Relaxed structures from a DFT study of a free-standing (001) film of 6 cation layers cut from brookite (Pbca) TiO2; indexed on a 9.2 × 5.4 × 5.1 Å cell, with 1 H2O taken up on each face per 50 Å² cell

They can include metastable forms, forms that only their symmetry keeps from distorting, and reference structures, such as a clean host or a free molecule. Many lattices were held, and may come from another functional. Learned potentials proposed many of the starting structures, and made any amorphous part.

A film (4 H, 50 O and 24 Ti atoms), relaxed in r2SCAN+rVV10:
78
Lattice="5.4414 0 0 0 9.1668 0 0 0 30.1" pbc="T T F"
H 2.802 1.202 7.009
O 3.424 1.914 7.217
O 0.761 2.37 7.294
O 4.9 6.77 7.603
H 5.372 7.627 7.711
Ti 5.086 1.25 8.119
O 3.5 4.517 8.088
Ti 2.148 3.294 8.186
O 0.846 8.956 8.151
O 0.803 4.46 8.939
Ti 4.637 5.622 8.947
O 3.555 0.044 9.007
Ti 2.037 8.144 9.34
O 4.933 2.074 9.76
O 2.197 2.49 9.801
O 3.203 6.616 9.975
O 0.566 7.08 10.151
Ti 3.382 1.142 10.637
Ti 0.547 3.529 10.655
O 4.578 4.664 10.824
O 1.877 9.128 10.858
O 4.618 0.069 11.579
O 1.878 4.524 11.557
Ti 3.244 5.789 11.702
Ti 0.492 7.873 11.782
O 3.343 2.107 12.306
O 0.615 2.478 12.302
O 2.112 7.061 12.637
O 4.788 6.678 12.662
Ti 4.974 1.197 13.203
Ti 2.219 3.365 13.21
O 3.525 4.665 13.4
O 0.83 9.078 13.438
O 3.546 0.075 14.118
O 0.801 4.483 14.111
Ti 2.181 7.996 14.331
Ti 4.879 5.711 14.354
O 4.857 2.098 14.873
O 2.136 2.467 14.873
O 3.291 6.679 15.222
O 0.574 7.048 15.227
Ti 3.272 1.129 15.742
Ti 0.527 3.415 15.768
O 4.605 4.66 15.981
O 1.907 9.068 15.985
O 4.624 0.082 16.698
O 1.879 4.496 16.659
Ti 3.176 5.782 16.895
Ti 0.49 7.95 16.886
O 3.361 2.093 17.438
O 0.598 2.476 17.458
O 4.807 6.694 17.794
O 2.094 7.063 17.794
Ti 2.216 3.288 18.315
Ti 4.905 1.204 18.396
O 3.532 4.653 18.52
O 0.832 9.108 18.539
O 0.831 4.544 19.238
O 3.573 0.08 19.274
Ti 2.159 8.112 19.444
Ti 4.768 5.726 19.46
O 2.143 2.498 19.948
O 4.947 2.035 20.12
O 3.218 6.658 20.337
O 0.515 7.071 20.301
Ti 0.672 3.563 20.757
O 4.596 4.629 21.092
Ti 3.516 1.039 21.151
O 1.906 9.044 21.158
O 1.865 4.375 21.944
Ti 0.563 7.878 21.914
Ti 3.065 5.835 21.978
O 4.651 9.1 22.012
H 2.782 3.045 22.383
O 3.253 2.188 22.493
O 1.949 6.954 22.807
O 4.726 6.499 22.881
H 5.347 5.787 23.091

A film (4 H, 50 O and 24 Ti atoms), relaxed in r2SCAN+rVV10:
78
Lattice="5.4414 0 0 0 9.1668 0 0 0 30.5" pbc="T T F"
H 2.808 1.218 7.003
O 3.431 1.928 7.214
O 0.768 2.385 7.292
O 4.903 6.784 7.603
H 5.375 7.64 7.708
Ti 5.093 1.265 8.113
O 3.507 4.529 8.09
O 0.852 8.97 8.146
Ti 2.154 3.309 8.188
O 0.81 4.473 8.939
Ti 4.645 5.635 8.948
O 3.561 0.057 9.005
Ti 2.039 8.156 9.337
O 4.94 2.087 9.755
O 2.203 2.502 9.801
O 3.208 6.631 9.973
O 0.572 7.095 10.149
Ti 3.392 1.15 10.63
Ti 0.549 3.538 10.656
O 4.584 4.679 10.823
O 1.882 9.141 10.855
O 4.623 0.083 11.578
O 1.885 4.537 11.554
Ti 3.248 5.808 11.701
Ti 0.499 7.891 11.78
O 3.352 2.123 12.302
O 0.617 2.495 12.303
O 2.117 7.076 12.635
O 4.794 6.694 12.659
Ti 4.972 1.212 13.215
Ti 2.234 3.379 13.192
O 3.536 4.68 13.395
O 0.832 9.093 13.437
O 3.54 0.095 14.111
O 0.821 4.505 14.114
Ti 4.887 5.732 14.35
Ti 2.186 8.018 14.33
O 4.864 2.116 14.881
O 2.144 2.487 14.862
O 3.296 6.685 15.231
O 0.577 7.057 15.211
Ti 0.559 3.437 15.744
Ti 3.254 1.152 15.762
O 4.623 4.667 15.978
O 1.899 9.077 15.979
O 4.605 0.078 16.656
O 1.909 4.49 16.702
Ti 3.216 5.792 16.898
Ti 0.464 7.963 16.876
O 0.643 2.486 17.437
O 3.32 2.097 17.456
O 4.824 6.676 17.783
O 2.089 7.049 17.787
Ti 4.935 1.287 18.319
Ti 2.194 3.364 18.392
O 3.564 4.63 18.544
O 0.821 9.1 18.511
O 3.551 0.036 19.242
O 0.878 4.502 19.283
Ti 4.9 5.626 19.44
Ti 2.048 8.02 19.446
O 4.853 2.085 19.94
O 2.222 2.531 20.123
O 3.236 6.677 20.289
O 0.485 7.11 20.303
Ti 3.395 1.023 20.763
O 1.891 9.067 21.118
Ti 0.842 3.567 21.173
O 4.669 4.736 21.167
O 4.603 0.261 21.934
Ti 3.321 5.916 21.91
Ti 0.352 7.969 21.929
O 2.018 4.604 22.043
H 0.046 1.575 22.402
O 0.539 2.421 22.507
O 4.667 6.839 22.795
O 1.869 7.121 22.908
H 1.415 6.502 23.497

A film (4 H, 50 O and 24 Ti atoms), relaxed in r2SCAN+rVV10:
78
Lattice="5.4414 0 0 0 9.1668 0 0 0 30.2" pbc="T T F"
H 0.108 3.113 6.992
O 0.73 2.431 7.283
O 3.547 1.99 7.43
O 4.977 6.746 7.698
H 0.015 7.598 7.739
Ti 2.361 3.132 8.189
O 3.447 4.588 8.214
Ti 4.931 1.126 8.339
O 0.881 8.997 8.265
O 0.763 4.42 9.023
O 3.609 0.012 9.133
Ti 4.66 5.633 9.066
Ti 2.016 8.148 9.458
O 4.936 2.049 9.907
O 2.225 2.46 9.879
O 3.221 6.641 10.098
O 0.584 7.097 10.259
Ti 0.587 3.567 10.669
Ti 3.364 1.178 10.834
O 4.594 4.676 10.935
O 1.883 9.14 10.973
O 1.892 4.527 11.648
O 4.626 0.073 11.712
Ti 3.258 5.791 11.796
Ti 0.498 7.882 11.92
O 3.356 2.121 12.439
O 0.639 2.479 12.416
O 4.8 6.682 12.776
O 2.122 7.065 12.752
Ti 5.019 1.231 13.312
Ti 2.184 3.403 13.337
O 3.524 4.675 13.514
O 0.849 9.079 13.551
O 3.558 0.08 14.237
O 0.806 4.494 14.226
Ti 2.199 8.001 14.442
Ti 4.869 5.718 14.473
O 4.87 2.105 14.992
O 2.141 2.476 14.987
O 3.301 6.682 15.342
O 0.579 7.051 15.34
Ti 3.279 1.132 15.847
Ti 0.534 3.416 15.898
O 4.611 4.664 16.098
O 1.913 9.073 16.1
O 4.63 0.085 16.812
O 1.887 4.499 16.776
Ti 3.183 5.786 17.019
Ti 0.498 7.956 16.993
O 3.369 2.097 17.552
O 0.606 2.479 17.575
O 4.815 6.697 17.91
O 2.101 7.067 17.909
Ti 2.228 3.288 18.433
Ti 4.907 1.203 18.512
O 3.54 4.657 18.637
O 0.84 9.112 18.654
O 3.58 0.083 19.39
O 0.838 4.548 19.354
Ti 4.778 5.733 19.574
Ti 2.163 8.117 19.56
O 2.151 2.501 20.065
O 4.954 2.039 20.233
O 0.524 7.076 20.416
O 3.226 6.662 20.451
Ti 0.677 3.568 20.873
O 4.604 4.634 21.21
Ti 3.524 1.044 21.265
O 1.913 9.05 21.273
Ti 0.571 7.882 22.031
O 1.872 4.38 22.059
Ti 3.073 5.839 22.091
O 4.658 9.103 22.125
H 2.796 3.053 22.494
O 3.271 2.199 22.605
O 1.957 6.959 22.921
O 4.734 6.505 22.996
H 5.353 5.792 23.208
